Relaxed structures: Fm-3m NbN(100) on F-43m SiC(110)

4 cells of NbN(100) on 3 of SiC(110), with [001] along [001]; the film is strained by +4.8% and −1.2% in the plane and −0.3% along its normal. The learned potential PET-MAD placed the film on the substrate, for up to three pairs of terminations. DFT then relaxed up to 6 Å on each side of the interface, with the rest of the substrate held and the rest of the film rigid, and the same atoms of each slab alone.

The interface (36 C, 24 N, 24 Nb and 36 Si atoms), relaxed in r2SCAN+rVV10:
120
Lattice="0 4.3503 0 -9.2285 0 0 0 0 44.8" pbc="T T F"
C -6.155 1.129 7.286
C -3.079 1.129 7.286
C -0.002 1.129 7.286
Si -7.694 1.952 7.524
Si -4.618 1.952 7.524
Si -1.542 1.952 7.524
Si -6.154 0.003 8.755
Si -3.077 0.003 8.755
Si -0.001 0.003 8.755
C -7.692 3.291 8.793
C -4.616 3.291 8.793
C -1.54 3.291 8.793
C -6.154 1.085 10.337
C -3.078 1.085 10.337
C -0.002 1.085 10.337
Si -7.692 2.173 10.364
Si -4.616 2.173 10.364
Si -1.539 2.173 10.364
Si -6.153 0.003 11.878
Si -3.077 0.003 11.878
Si -0.001 0.003 11.878
C -7.692 3.267 11.882
C -4.616 3.267 11.882
C -1.54 3.267 11.882
C -6.152 1.088 13.417
C -3.076 1.088 13.417
C 0 1.088 13.417
Si -7.69 2.175 13.417
Si -4.614 2.175 13.417
Si -1.538 2.175 13.417
Si -6.152 0 14.955
Si -3.076 0 14.955
Si 0 0 14.955
C -7.69 3.263 14.955
C -4.614 3.263 14.955
C -1.538 3.263 14.955
C -6.152 1.088 16.493
C -3.076 1.088 16.493
C 0 1.088 16.493
Si -7.69 2.175 16.493
Si -4.614 2.175 16.493
Si -1.538 2.175 16.493
Si -6.152 0 18.031
Si -3.076 0 18.031
Si 0 0 18.031
C -7.69 3.263 18.031
C -4.614 3.263 18.031
C -1.538 3.263 18.031
C -9.225 1.093 19.562
C -6.154 1.091 19.57
C -3.078 1.094 19.552
Si -7.689 2.18 19.571
Si -4.615 2.181 19.581
Si -1.539 2.178 19.577
Si -3.075 0.018 21.089
C -7.691 3.259 21.121
C -4.612 3.268 21.134
C -1.541 3.268 21.124
Si -6.142 4.342 21.099
Si -0.012 4.344 21.085
C -0.019 1.074 22.623
C -3.076 1.157 22.57
Si -7.692 2.118 22.64
C -6.138 1.06 22.659
Si -4.609 2.206 22.712
Si -1.548 2.213 22.699
Si -3.079 0.185 24.137
Si -6.221 4.219 24.115
Si -9.171 4.251 24.069
C -7.713 3.099 24.193
C -4.51 3.311 24.279
C -1.639 3.327 24.258
Nb -3.141 2.093 26.013
Nb -8.05 2.063 26.247
Nb -0.983 4.244 26.334
Nb -5.211 4.229 26.431
N -5.278 2.008 26.636
N -0.881 2.058 26.675
N -7.945 4.163 26.696
N -3.136 4.29 26.688
N -7.72 2.025 28.532
N -3.093 2.091 28.636
N -5.551 4.182 28.601
Nb -5.294 2.008 28.745
Nb -7.927 4.21 28.732
N -0.937 4.236 28.654
Nb -0.729 2.043 28.804
Nb -3.26 4.256 28.819
Nb -7.957 2.006 30.809
Nb -5.294 4.2 30.821
N -5.678 2.026 30.896
Nb -3.386 2.095 30.873
N -1.05 2.108 30.931
N -7.568 4.183 30.892
N -2.975 4.266 30.938
Nb -0.625 4.288 30.895
N -7.777 2.05 33.024
Nb -5.47 2.05 33.024
N -3.163 2.05 33.024
Nb -0.856 2.05 33.024
Nb -7.777 4.226 33.024
N -5.47 4.226 33.024
Nb -3.163 4.226 33.024
N -0.856 4.226 33.024
N -5.45 2.054 35.177
N -0.836 2.054 35.177
N -7.757 4.23 35.177
N -3.143 4.23 35.177
Nb -7.756 2.056 35.346
Nb -3.142 2.056 35.346
Nb -5.449 4.231 35.346
Nb -0.835 4.231 35.346
Nb -5.464 2.057 37.261
Nb -0.85 2.057 37.261
Nb -7.772 4.232 37.261
Nb -3.157 4.232 37.261
N -7.77 2.057 37.536
N -3.155 2.057 37.536
N -5.463 4.232 37.536
N -0.848 4.232 37.536

The strained slab of Fm-3m NbN(100) alone (24 N and 24 Nb atoms), relaxed in r2SCAN+rVV10:
48
Lattice="0 4.3503 0 -9.2285 0 0 0 0 25.6" pbc="T T F"
N -5.338 1.985 7.244
N -0.725 1.984 7.245
N -7.703 4.159 7.206
N -3.089 4.159 7.205
Nb -7.556 1.984 7.476
Nb -2.944 1.984 7.476
Nb -5.529 4.159 7.491
Nb -0.916 4.158 7.491
N -7.777 1.985 9.525
Nb -5.474 1.986 9.528
N -3.163 1.985 9.525
Nb -0.86 1.985 9.529
Nb -7.455 4.16 9.461
N -5.103 4.161 9.503
Nb -2.841 4.161 9.46
N -0.489 4.16 9.503
Nb -5.476 4.163 11.644
Nb -0.862 4.163 11.643
Nb -7.443 1.99 11.716
N -5.128 1.988 11.687
Nb -2.829 1.989 11.716
N -0.515 1.989 11.688
N -7.726 4.165 11.662
N -3.112 4.165 11.661
N -7.763 1.988 13.835
Nb -5.456 1.988 13.835
N -3.149 1.988 13.835
Nb -0.842 1.988 13.835
Nb -7.763 4.163 13.835
N -5.456 4.163 13.835
Nb -3.149 4.163 13.835
N -0.842 4.163 13.835
N -5.435 1.992 15.987
N -0.821 1.992 15.987
N -7.742 4.167 15.987
N -3.128 4.167 15.987
Nb -7.741 1.993 16.157
Nb -3.127 1.993 16.157
Nb -5.434 4.168 16.157
Nb -0.82 4.168 16.157
Nb -5.45 1.994 18.072
Nb -0.836 1.994 18.072
Nb -7.757 4.17 18.072
Nb -3.143 4.17 18.072
N -7.755 1.994 18.346
N -3.141 1.994 18.346
N -5.448 4.169 18.346
N -0.834 4.169 18.346
